Relaxed structures from a DFT study of an O vacancy in amorphous In-Ga oxide (In:Ga = 3:1)

They can include metastable forms and reference structures, such as a clean host or a free molecule. Learned potentials proposed many of the starting structures, and made any amorphous part.

A periodic cell (Ga18In54O107, charge +2), relaxed in r2SCAN:
179
Lattice="13.2113 0 0 0 13.2113 0 0 0 13.2113" pbc="T T T"
In 5.079 2.722 0.069
In 6.264 7.67 0.192
O 1.802 12.082 0.202
O 12.418 11.55 0.337
O 11.646 1.111 0.393
O 1.018 1.466 0.596
O 3.035 3.663 0.586
O 12.207 8.792 0.603
In 8.54 9.998 0.641
O 9.567 3.625 0.653
In 7.782 0.516 0.779
In 5.465 11.202 0.751
O 7.662 6.091 0.902
O 12.242 5.508 1.168
O 1.637 6.942 1.154
In 2.781 0.371 1.253
In 3.317 8.282 1.342
In 0.776 10.54 1.283
O 5.854 4.095 1.379
In 10.864 12.438 1.363
O 7.374 11.727 1.526
O 7.587 8.489 1.794
Ga 12.894 1.723 1.868
O 5.06 7.084 1.906
O 4.873 9.642 1.869
O 6.598 1.643 2.034
O 10.2 7.165 1.951
O 9.29 0.248 2.24
O 9.862 10.632 2.239
O 4.406 12.462 2.153
Ga 2.629 3.469 2.324
In 10.717 4.628 2.298
Ga 0.355 6.227 2.253
Ga 8.463 6.744 2.448
Ga 5.061 5.359 2.462
In 11.232 9.001 2.608
O 2.275 9.86 2.588
O 3.614 1.856 2.744
O 11.632 2.796 2.762
O 12.193 0.206 2.868
In 7.268 3.407 2.986
O 1.067 2.64 3.052
O 3.382 4.95 3.073
O 8.825 4.875 3.119
O 12.82 10.382 3.103
O 12.827 7.66 3.201
O 1.741 12.808 3.183
In 6.158 8.875 3.315
Ga 8.512 11.829 3.325
In 5.406 0.638 3.455
In 3.314 11.355 3.735
O 0.77 5.29 3.794
In 10.53 1.183 3.902
O 6.142 4.931 3.91
In 1.091 8.944 4.139
O 8.15 7.31 4.189
O 2.877 7.821 4.249
In 13.19 12.091 4.211
In 2.308 1.302 4.335
O 8.776 2.374 4.273
O 7.859 10.117 4.35
O 7.078 12.743 4.311
O 11.284 5.027 4.447
O 9.834 12.435 4.539
In 12.981 3.577 4.613
O 10.703 8.69 4.65
O 4.903 10.372 4.682
O 5.969 2.182 4.84
In 2.535 5.816 4.835
O 5.685 7.715 4.935
O 3.868 0.007 5.013
In 11.896 6.969 5.033
Ga 8.933 8.724 5.077
O 1.543 10.856 5.197
In 9.717 3.943 5.435
O 11.396 2.401 5.546
In 6.874 6.135 5.474
O 3.059 3.814 5.561
In 7.688 1.19 5.732
O 1.06 1.965 5.799
Ga 4.824 3.25 5.805
O 0.459 7.772 5.785
In 4.138 8.639 5.813
In 6.613 11.12 5.823
O 12.22 12.716 5.903
O 8.706 5.53 6.473
In 10.276 12.045 6.517
O 0.514 4.466 6.572
O 5.837 4.532 6.598
O 3.197 6.678 6.745
O 8.896 8.373 6.914
O 6.326 13.037 6.912
O 8.55 2.892 6.989
O 11.34 6.4 6.998
In 4.304 0.174 7.121
O 9.122 0.458 7.109
In 12.713 1.186 7.064
Ga 1.959 3.264 7.12
O 4.112 2.189 7.247
O 8.332 11.104 7.174
O 5.687 9.781 7.302
In 1.579 11.002 7.275
O 3.02 9.343 7.411
In 1.54 7.898 7.517
O 6.358 6.771 7.621
Ga 12.657 5.358 7.741
Ga 9.671 6.85 7.678
O 3.385 11.813 7.947
In 4.571 5.658 7.97
In 7.633 4.467 8.089
O 0.609 12.707 8.183
Ga 9.554 1.848 8.348
Ga 6.456 8.406 8.311
O 0.348 9.56 8.312
O 10.967 11.147 8.268
O 1.005 2.155 8.421
O 2.941 4.251 8.514
O 11.383 1.713 8.594
In 9.396 9.838 8.559
In 7.465 12.56 8.627
O 0.536 6.538 8.742
Ga 4.293 10.342 8.748
O 11.858 4.498 9.099
O 5.889 4.325 9.215
O 8.926 5.926 9.155
O 10.447 8.047 9.24
In 4.391 2.732 9.347
Ga 1.581 0.464 9.547
O 7.818 8.796 9.515
In 12.707 11.317 9.489
O 8.795 3.242 9.563
O 5.662 11.674 9.579
O 8.71 0.689 9.677
O 3.364 0.871 9.696
O 6.006 1.357 9.726
In 12.493 8.015 9.746
O 5.262 8.853 9.713
In 12.79 2.825 9.986
O 4.093 6.357 9.989
In 2.067 5.515 10.09
O 8.454 11.255 10.133
O 3.081 9.807 10.154
In 10.214 4.584 10.326
In 6.634 10.216 10.741
O 1.227 12.107 10.668
In 8.773 7.408 10.799
Ga 3.736 8.11 10.808
In 7.575 2.078 10.93
O 1.923 7.414 10.924
O 12.613 9.727 10.885
O 0.762 1.411 11.017
O 1.063 4.058 11.044
O 11.712 12.466 10.982
In 4.857 0.127 11.073
In 5.627 5.222 11.085
In 9.704 12.7 11.069
O 11.204 3.086 11.4
O 4.273 3.581 11.366
O 6.86 6.816 11.541
O 12.329 6.931 11.579
In 2.546 10.923 11.777
O 7.109 3.856 12.024
O 9.606 5.756 11.979
In 2.117 2.708 12.211
O 4.562 11.569 12.152
O 9.073 1.168 12.373
O 9.667 8.634 12.397
In 11.303 10.124 12.362
In 0.077 13.143 12.358
O 6.358 1.011 12.468
In 0.757 7.708 12.611
O 4.314 7.978 12.576
O 3.649 1.194 12.681
O 6.766 9.776 12.716
Ga 10.477 2.328 12.872
O 9.724 11.513 12.857
Ga 8.314 4.787 13.057
O 1.887 9.396 13.099
In 10.999 6.962 13.206

A periodic cell (Ga18In54O107, charge +2), relaxed in HSE06:
179
Lattice="13.2113 0 0 0 13.2113 0 0 0 13.2113" pbc="T T T"
In 5.023 2.778 0.025
In 6.268 7.673 0.182
O 1.783 12.085 0.214
O 12.41 11.54 0.329
O 11.638 1.097 0.39
O 1.004 1.454 0.612
O 9.591 3.63 0.621
O 2.977 3.682 0.592
O 12.207 8.794 0.616
In 8.531 10.004 0.638
In 7.763 0.541 0.798
In 5.462 11.202 0.76
O 7.66 6.089 0.882
O 12.241 5.529 1.189
O 1.643 6.959 1.173
In 2.782 0.362 1.25
In 3.328 8.294 1.329
In 0.774 10.544 1.29
O 5.841 4.061 1.371
In 10.857 12.43 1.351
O 7.367 11.745 1.503
O 7.569 8.493 1.77
Ga 12.884 1.701 1.878
O 5.045 7.066 1.877
O 10.189 7.203 1.921
O 4.88 9.64 1.873
O 6.655 1.635 2.124
O 9.293 0.235 2.231
O 9.854 10.633 2.231
O 4.4 12.464 2.169
Ga 2.622 3.46 2.335
In 10.735 4.604 2.286
Ga 0.359 6.241 2.271
Ga 5.072 5.346 2.444
Ga 8.47 6.739 2.424
In 11.234 9.002 2.605
O 2.271 9.856 2.596
O 3.588 1.841 2.745
O 11.625 2.78 2.75
O 12.18 0.19 2.869
In 7.298 3.421 2.975
O 1.055 2.639 3.067
O 3.414 4.914 3.099
O 8.848 4.878 3.058
O 12.823 10.383 3.103
O 12.829 7.663 3.217
O 1.729 12.8 3.201
In 6.164 8.868 3.309
Ga 8.511 11.844 3.321
In 5.399 0.646 3.468
In 3.307 11.353 3.74
O 0.794 5.29 3.8
In 10.528 1.185 3.893
O 6.19 4.945 3.87
O 8.129 7.308 4.161
In 1.086 8.949 4.153
In 13.184 12.082 4.219
In 2.288 1.29 4.333
O 8.787 2.387 4.288
O 2.849 7.818 4.295
O 7.851 10.108 4.343
O 7.071 12.733 4.318
O 11.29 5.024 4.438
O 9.817 12.458 4.546
In 12.989 3.588 4.623
O 10.688 8.666 4.625
O 4.889 10.375 4.691
In 2.566 5.801 4.835
O 5.95 2.152 4.892
O 5.67 7.716 4.919
O 3.854 0.013 5.011
In 11.888 6.97 5.037
Ga 8.924 8.708 5.056
O 1.533 10.858 5.218
O 11.407 2.408 5.525
In 9.745 3.926 5.453
In 6.862 6.136 5.458
O 3.064 3.811 5.601
In 7.691 1.182 5.725
O 1.067 1.967 5.806
O 0.407 7.827 5.805
In 4.138 8.645 5.811
In 6.619 11.11 5.816
Ga 4.814 3.22 5.856
O 12.211 12.738 5.893
O 8.691 5.509 6.452
In 10.274 12.058 6.511
O 0.498 4.458 6.595
O 5.825 4.542 6.577
O 3.181 6.665 6.749
O 8.916 8.352 6.891
O 6.335 13.011 6.921
O 8.564 2.881 6.988
O 11.326 6.355 6.982
In 4.322 0.159 7.092
O 9.099 0.443 7.119
In 12.722 1.186 7.062
Ga 1.943 3.272 7.135
O 8.346 11.084 7.158
O 4.123 2.16 7.288
O 5.698 9.791 7.306
In 1.605 10.994 7.296
O 3.032 9.332 7.415
In 1.535 7.903 7.498
O 6.337 6.784 7.594
Ga 9.667 6.827 7.665
Ga 12.659 5.368 7.765
In 4.567 5.659 7.958
O 3.411 11.815 7.954
In 7.632 4.446 8.066
O 10.982 11.118 8.217
O 0.624 12.698 8.191
Ga 6.454 8.406 8.302
O 0.381 9.567 8.336
Ga 9.541 1.829 8.355
O 0.993 2.149 8.427
O 2.944 4.248 8.528
In 9.421 9.812 8.523
O 11.376 1.727 8.563
In 7.49 12.517 8.613
O 0.538 6.562 8.748
Ga 4.322 10.356 8.767
O 11.868 4.513 9.13
O 8.921 5.905 9.138
O 5.89 4.327 9.181
O 10.458 8.022 9.218
In 4.376 2.735 9.373
O 7.841 8.778 9.486
In 12.685 11.34 9.475
Ga 1.574 0.463 9.569
O 8.785 3.22 9.554
O 5.701 11.668 9.615
O 8.682 0.669 9.687
In 12.495 8.034 9.745
O 5.287 8.862 9.715
O 3.343 0.889 9.759
O 5.974 1.385 9.789
In 12.783 2.821 9.98
O 4.113 6.367 9.975
In 2.093 5.511 10.102
O 8.501 11.226 10.106
O 3.12 9.819 10.183
In 10.196 4.557 10.31
In 6.693 10.194 10.72
O 1.212 12.104 10.684
In 8.791 7.401 10.782
Ga 3.757 8.114 10.811
O 12.526 9.76 10.841
In 7.568 2.077 10.944
O 11.704 12.525 10.943
O 0.733 1.411 11.029
O 1.08 4.048 11.03
In 5.676 5.237 11.038
O 1.96 7.389 10.955
In 4.848 0.154 11.11
In 9.699 12.687 11.07
O 11.188 3.064 11.379
O 4.302 3.642 11.366
O 6.877 6.835 11.533
O 12.355 6.987 11.597
In 2.542 10.936 11.785
O 7.16 3.894 11.974
O 9.638 5.763 11.953
In 2.048 2.699 12.25
O 4.516 11.638 12.209
O 9.056 1.147 12.378
O 9.664 8.624 12.388
In 11.297 10.093 12.382
In 0.054 13.13 12.351
O 6.335 1.076 12.516
In 0.79 7.696 12.624
O 4.33 8.01 12.579
O 3.618 1.238 12.698
O 6.768 9.802 12.7
O 9.736 11.49 12.844
Ga 10.472 2.307 12.855
Ga 8.345 4.801 13.038
O 1.874 9.408 13.098
In 11.009 6.972 13.203

A periodic cell (Ga18In54O107, charge +2), relaxed in r2SCAN:
179
Lattice="13.2113 0 0 0 13.2113 0 0 0 13.2113" pbc="T T T"
In 11.087 6.992 0.022
O 2.102 9.299 0.019
In 5.062 2.642 0.11
In 5.905 7.769 0.19
O 1.846 12.02 0.217
O 11.644 1.063 0.397
O 12.479 11.564 0.4
In 8.432 10.051 0.548
In 7.69 0.371 0.575
O 1.005 1.445 0.604
O 9.56 3.428 0.644
O 3.06 3.634 0.583
O 12.414 8.82 0.685
In 5.396 11.317 0.772
O 12.142 5.492 1.214
In 2.731 0.343 1.305
O 5.893 4.11 1.327
O 1.587 6.864 1.311
In 0.821 10.479 1.305
O 4.945 9.389 1.397
In 10.835 12.416 1.353
O 4.693 6.81 1.56
O 7.49 8.259 1.721
O 6.526 1.53 1.928
Ga 12.868 1.694 1.866
O 8.48 5.214 1.926
In 3.164 8.208 1.906
O 10.239 7.371 1.951
O 9.103 0.095 2.132
In 10.57 4.53 2.212
O 9.845 10.596 2.196
O 7.136 11.052 2.161
O 4.357 12.414 2.225
Ga 2.604 3.415 2.294
Ga 0.208 6.231 2.31
Ga 5.039 5.308 2.468
Ga 8.545 6.985 2.509
O 3.619 1.829 2.733
In 11.253 9.085 2.693
O 2.299 10.001 2.74
O 11.607 2.78 2.778
O 12.112 0.217 2.881
In 7.189 3.326 2.903
O 1.044 2.652 3.036
O 3.409 4.808 3.17
In 6.298 9.32 3.182
O 12.857 10.412 3.168
O 12.807 7.691 3.289
Ga 8.504 11.765 3.337
O 1.731 12.932 3.297
In 5.404 0.607 3.481
O 6.294 5 3.808
O 0.597 5.264 3.846
In 10.444 1.221 3.893
O 2.826 7.784 4.03
In 3.24 11.492 3.966
O 8.788 2.631 4.169
In 13.177 12.165 4.227
O 11 5.063 4.286
O 8.475 7.123 4.332
In 1.048 8.993 4.283
In 2.365 1.454 4.442
O 7.102 12.8 4.371
O 5.775 7.759 4.479
O 7.967 10.064 4.517
O 9.823 12.471 4.501
In 12.874 3.516 4.589
O 4.942 10.411 4.599
O 6.002 2.254 4.744
In 2.399 5.761 4.749
O 10.782 8.754 4.791
O 3.889 0.093 5.136
In 11.88 6.934 5.064
Ga 9.009 8.677 5.217
O 1.5 10.911 5.268
In 6.865 6.221 5.441
O 3.012 3.548 5.539
O 11.286 2.451 5.576
In 7.671 1.251 5.745
In 9.746 4.001 5.663
In 4.32 8.509 5.675
O 0.889 1.971 5.764
Ga 4.854 3.226 5.832
In 6.668 11.181 5.846
O 0.535 7.661 5.854
O 12.179 12.731 5.913
O 3.286 6.595 6.384
In 10.277 12.02 6.504
O 0.47 4.485 6.571
O 5.839 4.576 6.577
O 8.591 5.536 6.643
O 11.183 6.131 6.894
O 6.379 13.073 6.943
O 9.183 0.501 7.036
O 8.459 2.883 7.022
O 8.803 8.325 7.023
In 12.704 1.131 7.116
Ga 1.856 3.284 7.128
O 3.147 9.307 7.191
O 8.424 11.089 7.193
In 4.376 0.216 7.348
O 4.412 2.222 7.328
O 6.082 7.082 7.305
O 5.801 9.897 7.285
In 1.65 10.929 7.338
In 1.777 7.786 7.578
Ga 12.605 5.358 7.766
In 4.533 5.712 7.845
Ga 9.672 6.851 7.838
O 3.445 11.766 7.955
In 7.592 4.476 8.213
O 0.662 12.69 8.189
Ga 6.603 8.504 8.286
O 11.018 11.146 8.277
Ga 9.55 1.842 8.354
O 0.998 2.147 8.416
O 0.501 9.498 8.363
O 2.937 4.234 8.47
O 11.38 1.734 8.595
In 9.478 9.789 8.636
In 7.555 12.516 8.6
O 0.491 6.536 8.72
Ga 4.395 10.324 8.683
O 3.334 6.921 9.025
O 10.668 8.037 9.023
O 11.828 4.517 9.154
O 5.814 4.7 9.333
In 4.418 2.847 9.379
O 8.857 6.001 9.355
In 12.743 11.323 9.494
Ga 1.616 0.445 9.562
O 3.41 0.872 9.594
O 8.818 3.264 9.56
O 7.923 8.667 9.572
O 5.723 11.799 9.577
O 8.736 0.667 9.651
O 6.004 1.49 9.708
O 5.369 8.97 9.668
In 12.594 8.05 9.78
In 12.763 2.809 9.999
In 1.959 5.533 10.019
O 3.079 9.765 10.067
O 8.518 11.199 10.094
In 10.192 4.655 10.42
Ga 3.723 8.042 10.482
O 1.293 12.088 10.684
In 7.609 2.066 10.917
O 12.698 9.769 10.915
In 6.627 10.46 10.92
O 11.772 12.543 10.945
In 4.867 0.136 11.048
O 0.793 1.398 11.011
O 1.061 4.036 11.018
O 2.037 7.292 11.113
In 9.742 12.628 11.056
In 8.501 7.488 11.218
O 11.186 3.071 11.392
O 4.24 3.605 11.386
In 5.676 5.201 11.408
O 12.435 6.975 11.627
O 4.775 7.082 11.692
In 2.555 10.816 11.773
O 7.194 3.775 12.073
O 4.556 11.459 12.056
In 2.131 2.701 12.194
O 9.678 5.749 12.153
O 9.074 1.079 12.3
O 7.159 9.054 12.299
O 6.271 1.133 12.389
In 11.419 10.081 12.442
In 0.118 13.11 12.363
O 7.207 6.298 12.534
O 9.836 8.62 12.469
O 3.604 1.133 12.684
In 0.872 7.665 12.727
Ga 10.471 2.228 12.817
O 9.856 11.446 12.838
O 7.153 11.723 12.844
Ga 8.303 4.799 13.201

A periodic cell (Ga18In54O107, charge +2), relaxed in HSE06:
179
Lattice="13.2113 0 0 0 13.2113 0 0 0 13.2113" pbc="T T T"
In 11.112 7.003 0.013
O 2.082 9.323 0.003
In 4.993 2.696 0.061
In 5.929 7.763 0.192
O 1.82 12.028 0.23
O 11.633 1.055 0.394
O 12.463 11.56 0.394
In 7.67 0.395 0.586
O 0.984 1.436 0.61
O 9.615 3.458 0.61
O 2.996 3.646 0.582
In 8.427 10.069 0.569
O 12.419 8.832 0.694
In 5.392 11.309 0.786
O 12.149 5.517 1.222
In 2.722 0.34 1.302
O 5.865 4.062 1.336
O 1.591 6.897 1.33
In 0.809 10.476 1.301
In 10.824 12.411 1.345
O 4.949 9.382 1.401
O 4.701 6.81 1.556
O 7.486 8.261 1.728
Ga 12.853 1.681 1.872
O 8.516 5.226 1.892
O 10.243 7.398 1.929
In 3.178 8.213 1.92
O 6.557 1.494 1.998
O 9.097 0.076 2.12
In 10.589 4.532 2.203
O 9.848 10.598 2.198
O 7.132 11.037 2.172
O 4.345 12.412 2.228
Ga 2.595 3.407 2.304
Ga 0.213 6.247 2.322
Ga 5.041 5.298 2.452
Ga 8.559 6.987 2.493
O 3.592 1.814 2.732
In 11.257 9.087 2.69
O 2.287 9.993 2.737
O 11.601 2.779 2.768
O 12.095 0.209 2.881
In 7.156 3.298 2.921
O 1.032 2.647 3.041
O 3.424 4.788 3.181
In 6.303 9.312 3.192
O 12.859 10.413 3.171
O 12.808 7.693 3.306
Ga 8.492 11.778 3.34
O 1.719 12.926 3.314
In 5.388 0.594 3.494
O 6.32 5.011 3.773
O 0.623 5.255 3.839
In 10.439 1.227 3.883
O 2.822 7.789 4.032
In 3.225 11.486 3.961
O 8.774 2.62 4.159
In 13.169 12.16 4.229
O 11.007 5.068 4.281
O 8.451 7.133 4.312
In 1.043 8.998 4.287
In 2.344 1.449 4.443
O 7.079 12.784 4.391
O 5.767 7.772 4.502
O 7.959 10.063 4.527
O 9.793 12.502 4.513
In 12.87 3.521 4.587
O 4.926 10.408 4.598
In 2.415 5.765 4.733
O 5.989 2.235 4.764
O 10.77 8.741 4.772
O 3.868 0.093 5.136
In 11.875 6.947 5.073
Ga 9.002 8.669 5.207
O 1.497 10.907 5.278
In 6.858 6.219 5.428
O 11.272 2.461 5.54
O 3.011 3.499 5.56
In 9.731 3.981 5.627
In 7.659 1.23 5.749
In 4.294 8.517 5.66
O 0.866 1.973 5.754
Ga 4.847 3.202 5.862
O 0.525 7.681 5.857
In 6.667 11.162 5.856
O 12.169 12.734 5.906
O 3.275 6.582 6.378
O 5.814 4.588 6.549
In 10.266 12.036 6.503
O 0.463 4.485 6.585
O 8.595 5.515 6.601
O 11.199 6.154 6.9
O 8.454 2.872 7.001
O 8.821 8.318 7.012
O 6.373 13.047 6.958
O 9.153 0.487 7.051
In 12.717 1.116 7.112
Ga 1.843 3.29 7.135
O 3.14 9.295 7.178
O 8.427 11.085 7.198
In 4.373 0.2 7.322
O 6.109 7.062 7.319
O 5.806 9.898 7.303
In 1.667 10.914 7.349
O 4.458 2.196 7.364
In 1.775 7.782 7.572
Ga 12.608 5.37 7.777
In 4.537 5.716 7.838
Ga 9.678 6.847 7.827
O 3.458 11.76 7.966
In 7.602 4.473 8.18
O 11.021 11.127 8.238
O 0.671 12.676 8.197
Ga 6.603 8.495 8.293
Ga 9.538 1.832 8.35
O 0.994 2.134 8.408
O 0.524 9.494 8.377
O 2.949 4.225 8.474
O 11.375 1.741 8.553
In 9.485 9.781 8.619
In 7.562 12.5 8.602
O 0.497 6.549 8.738
Ga 4.426 10.345 8.724
O 3.337 6.92 9.02
O 10.661 8.036 9.021
O 11.838 4.521 9.161
O 5.833 4.694 9.301
O 8.869 5.974 9.315
In 4.414 2.842 9.399
O 8.807 3.248 9.535
In 12.714 11.348 9.483
Ga 1.615 0.435 9.581
O 3.4 0.876 9.632
O 7.941 8.654 9.572
O 5.742 11.787 9.614
O 8.72 0.658 9.66
O 5.394 8.976 9.678
O 5.986 1.492 9.766
In 12.578 8.071 9.764
In 12.756 2.799 9.977
In 1.971 5.528 10.02
O 3.119 9.761 10.107
O 8.537 11.194 10.088
In 10.179 4.63 10.39
Ga 3.754 8.025 10.486
O 1.274 12.08 10.698
In 7.605 2.073 10.926
O 12.601 9.799 10.867
In 6.671 10.456 10.92
O 11.751 12.58 10.923
O 0.761 1.388 11.011
O 1.075 4.011 10.985
In 4.865 0.157 11.082
In 9.729 12.629 11.069
O 2.133 7.217 11.181
In 8.531 7.505 11.222
O 11.171 3.046 11.353
O 4.292 3.652 11.389
In 5.745 5.216 11.365
O 12.481 7.035 11.634
O 4.857 7.086 11.667
In 2.557 10.836 11.781
O 7.268 3.821 12.028
O 9.726 5.767 12.107
O 4.522 11.522 12.1
In 2.053 2.687 12.226
O 9.059 1.08 12.306
O 7.17 9.084 12.323
O 6.252 1.192 12.43
In 0.094 13.097 12.357
O 7.257 6.323 12.527
O 9.847 8.612 12.473
In 11.412 10.067 12.457
O 3.568 1.169 12.69
In 0.916 7.66 12.728
Ga 10.476 2.221 12.798
O 9.851 11.433 12.833
O 7.135 11.751 12.868
Ga 8.366 4.822 13.174

A periodic cell (Ga18In54O107, charge +2), relaxed in r2SCAN:
179
Lattice="13.2113 0 0 0 13.2113 0 0 0 13.2113" pbc="T T T"
In 4.899 2.996 0.129
In 6.273 7.689 0.211
O 1.79 12.123 0.151
O 12.421 11.525 0.307
O 11.631 1.105 0.369
O 1.018 1.474 0.577
O 2.888 3.746 0.632
O 9.579 3.661 0.643
O 12.199 8.738 0.585
In 5.537 11.329 0.596
In 8.546 9.981 0.69
In 7.79 0.37 0.804
O 7.647 6.072 0.942
O 12.283 5.499 1.139
In 2.8 0.384 1.23
O 1.672 6.95 1.171
In 3.34 8.341 1.275
In 0.819 10.587 1.278
In 10.882 12.394 1.381
O 5.791 4.177 1.477
O 4.927 9.714 1.705
O 7.43 11.575 1.744
O 7.617 8.45 1.843
O 6.577 1.663 1.893
Ga 12.886 1.72 1.853
O 5.049 7.156 1.941
O 10.22 7.078 1.966
O 4.421 12.485 2.122
O 9.324 0.258 2.209
Ga 0.384 6.211 2.241
O 9.955 10.57 2.215
In 10.734 4.658 2.286
Ga 2.585 3.517 2.396
Ga 8.465 6.721 2.487
Ga 5.056 5.463 2.578
In 11.277 8.957 2.595
O 2.321 9.864 2.57
O 3.599 1.889 2.727
O 11.623 2.8 2.735
O 12.205 0.198 2.85
In 7.238 3.401 2.985
O 1.047 2.603 3.064
O 12.87 10.362 3.078
O 8.844 4.817 3.153
O 3.408 4.945 3.178
O 12.861 7.632 3.211
In 6.123 8.985 3.245
O 1.756 12.808 3.164
In 5.417 0.668 3.397
Ga 8.483 11.777 3.353
O 0.809 5.213 3.737
In 3.338 11.381 3.702
In 10.515 1.178 3.865
O 6.212 5.004 3.934
In 1.14 8.928 4.125
In 13.207 12.075 4.191
In 2.312 1.304 4.335
O 8.752 2.338 4.255
O 8.297 7.243 4.25
O 2.916 7.804 4.25
O 7.059 12.766 4.328
O 11.303 5.037 4.449
O 7.881 10.108 4.367
O 9.837 12.411 4.494
In 12.955 3.558 4.6
O 4.913 10.387 4.644
O 10.755 8.727 4.658
O 5.977 2.221 4.777
In 2.474 5.817 4.894
O 5.793 7.809 4.907
O 3.88 0.032 5.013
In 11.9 6.982 5.045
Ga 8.972 8.728 5.078
O 1.548 10.849 5.182
In 9.681 3.949 5.369
O 11.369 2.392 5.519
In 6.913 6.193 5.504
O 3.078 3.758 5.625
In 7.676 1.179 5.725
O 1.045 1.965 5.795
O 0.543 7.663 5.754
In 4.178 8.619 5.789
In 6.609 11.111 5.817
Ga 4.858 3.227 5.851
O 12.219 12.707 5.867
O 8.73 5.508 6.502
In 10.284 12.012 6.462
O 0.53 4.494 6.552
O 5.869 4.545 6.6
O 3.22 6.663 6.747
O 8.933 8.359 6.914
O 6.346 13.032 6.931
In 12.708 1.166 7.039
O 8.526 2.862 6.975
O 11.369 6.435 7.015
In 4.315 0.155 7.122
O 9.135 0.421 7.092
Ga 1.922 3.281 7.131
O 8.351 11.061 7.132
O 4.331 2.164 7.338
O 3.029 9.351 7.347
O 5.679 9.788 7.306
In 1.573 10.992 7.265
In 1.567 7.902 7.523
O 6.343 6.799 7.626
Ga 12.682 5.381 7.74
Ga 9.688 6.838 7.688
In 4.579 5.627 7.96
O 3.37 11.817 7.965
In 7.637 4.464 8.082
O 10.981 11.114 8.199
O 0.607 12.712 8.152
Ga 9.561 1.835 8.305
Ga 6.438 8.424 8.348
O 0.341 9.543 8.288
O 1.009 2.148 8.415
O 2.944 4.222 8.532
In 9.421 9.806 8.542
O 11.385 1.7 8.567
In 7.547 12.491 8.579
Ga 4.287 10.339 8.744
O 0.566 6.539 8.752
O 11.87 4.481 9.065
O 5.902 4.311 9.247
O 8.923 5.937 9.165
O 10.46 8.037 9.257
In 4.361 2.726 9.445
Ga 1.593 0.457 9.529
O 8.847 3.28 9.53
O 7.819 8.809 9.523
In 12.648 11.355 9.462
O 5.702 11.705 9.546
O 8.669 0.713 9.65
O 3.376 0.841 9.742
In 12.516 8.033 9.743
O 5.271 8.91 9.754
O 4.089 6.397 9.928
In 12.77 2.798 9.97
In 2.085 5.493 10.116
O 2.99 9.731 10.052
O 8.521 11.238 10.091
O 5.932 1.492 10.164
In 10.261 4.631 10.32
O 1.157 12.105 10.624
In 8.772 7.425 10.801
Ga 3.723 8.115 10.792
In 6.664 10.292 10.769
In 7.684 2.186 10.902
O 12.569 9.767 10.858
O 11.655 12.539 10.945
O 0.778 1.409 11.012
O 1.006 4.064 11.04
O 1.924 7.373 10.975
In 5.596 5.286 11.068
In 9.633 12.721 11.109
In 4.871 13.203 11.151
O 11.176 3.068 11.38
O 4.134 3.763 11.4
O 6.892 6.778 11.58
O 12.309 6.921 11.555
In 2.414 10.851 11.69
O 9.577 5.743 11.977
O 7.009 3.796 12.131
O 4.373 11.389 12.051
In 2.034 2.733 12.243
In 0.032 13.145 12.331
O 8.976 1.24 12.374
O 9.665 8.613 12.415
In 11.282 10.095 12.374
O 4.322 7.899 12.547
In 0.735 7.651 12.643
O 6.521 12.858 12.562
O 3.812 1.29 12.739
O 6.819 9.73 12.706
Ga 10.456 2.338 12.88
O 9.711 11.519 12.871
Ga 8.286 4.789 13.068
O 1.837 9.383 13.082
In 10.987 6.938 13.197
